Relaxed surfaces of HgAl2S4 (I-4)

Miller indices refer to the conventional cell with roughly a = 5.5 Å, c = 10.2 Å. A slab's termination, or an adsorbate's site, needn't be the most stable one. Unless it was free, the lattice is the bulk crystal's, which may come from another functional.

A (100) slab (6 Al, 3 Hg and 12 S atoms), relaxed in r2SCAN+rVV10:
21
Lattice="5.5381 0 0 0 10.1851 0 0 0 22.6663" pbc="T T F"
S 3.773 1.086 6.988
S 1.392 3.788 7.27
Al 2.796 2.462 8.38
Hg 5.413 0.692 8.614
Al 0.331 4.654 8.907
S 4.143 3.703 9.831
S 1.186 6.508 9.777
S 4.096 8.78 10.042
S 1.639 1.378 10.083
Hg 2.769 5.313 11.333
Al 0 7.706 11.333
Al 2.769 10.011 11.333
S 3.899 1.378 12.584
S 1.442 8.78 12.624
S 1.395 3.703 12.835
S 4.352 6.508 12.889
Al 5.207 4.654 13.76
Hg 0.125 0.692 14.053
Al 2.743 2.462 14.286
S 4.146 3.788 15.396
S 1.765 1.086 15.678

A (100) slab with CO added as an adsorbate (6 Al, 1 C, 3 Hg, 1 O and 12 S atoms), relaxed in r2SCAN+rVV10 with the first 12 atoms held:
23
Lattice="5.5381 0 0 0 10.1851 0 0 0 22.6663" pbc="T T F"
S 3.773 1.086 5.738
S 1.392 3.788 6.02
Al 2.796 2.462 7.13
Hg 5.413 0.692 7.364
Al 0.331 4.654 7.657
S 1.186 6.508 8.527
S 4.143 3.703 8.581
S 1.639 1.378 8.833
S 4.096 8.78 8.792
Hg 2.769 5.313 10.083
Al 0 7.706 10.083
Al 2.769 10.011 10.083
S 3.91 1.395 11.302
S 1.437 8.785 11.384
S 1.356 3.701 11.552
S 4.339 6.527 11.626
Al 5.373 4.835 12.676
Hg 0.133 0.75 12.782
Al 2.763 2.521 12.974
C 1.043 6.063 13.95
S 4.119 3.857 14.141
S 1.789 1.15 14.391
O 1.633 6.724 14.634

A (100) slab with CO added as an adsorbate (6 Al, 1 C, 3 Hg, 1 O and 12 S atoms), relaxed in r2SCAN+rVV10 with the first 12 atoms held:
23
Lattice="5.5381 0 0 0 10.1851 0 0 0 22.6663" pbc="T T F"
S 3.773 1.086 5.738
S 1.392 3.788 6.02
Al 2.796 2.462 7.13
Hg 5.413 0.692 7.364
Al 0.331 4.654 7.657
S 1.186 6.508 8.527
S 4.143 3.703 8.581
S 1.639 1.378 8.833
S 4.096 8.78 8.792
Hg 2.769 5.313 10.083
Al 0 7.706 10.083
Al 2.769 10.011 10.083
S 3.913 1.36 11.334
S 1.452 8.766 11.382
S 1.394 3.685 11.563
S 4.365 6.49 11.633
Al 5.205 4.62 12.494
Hg 0.095 0.571 12.841
Al 2.732 2.439 13.014
S 4.128 3.779 14.131
C 4.094 8.81 14.239
S 1.75 1.105 14.438
O 3.642 8.091 14.978
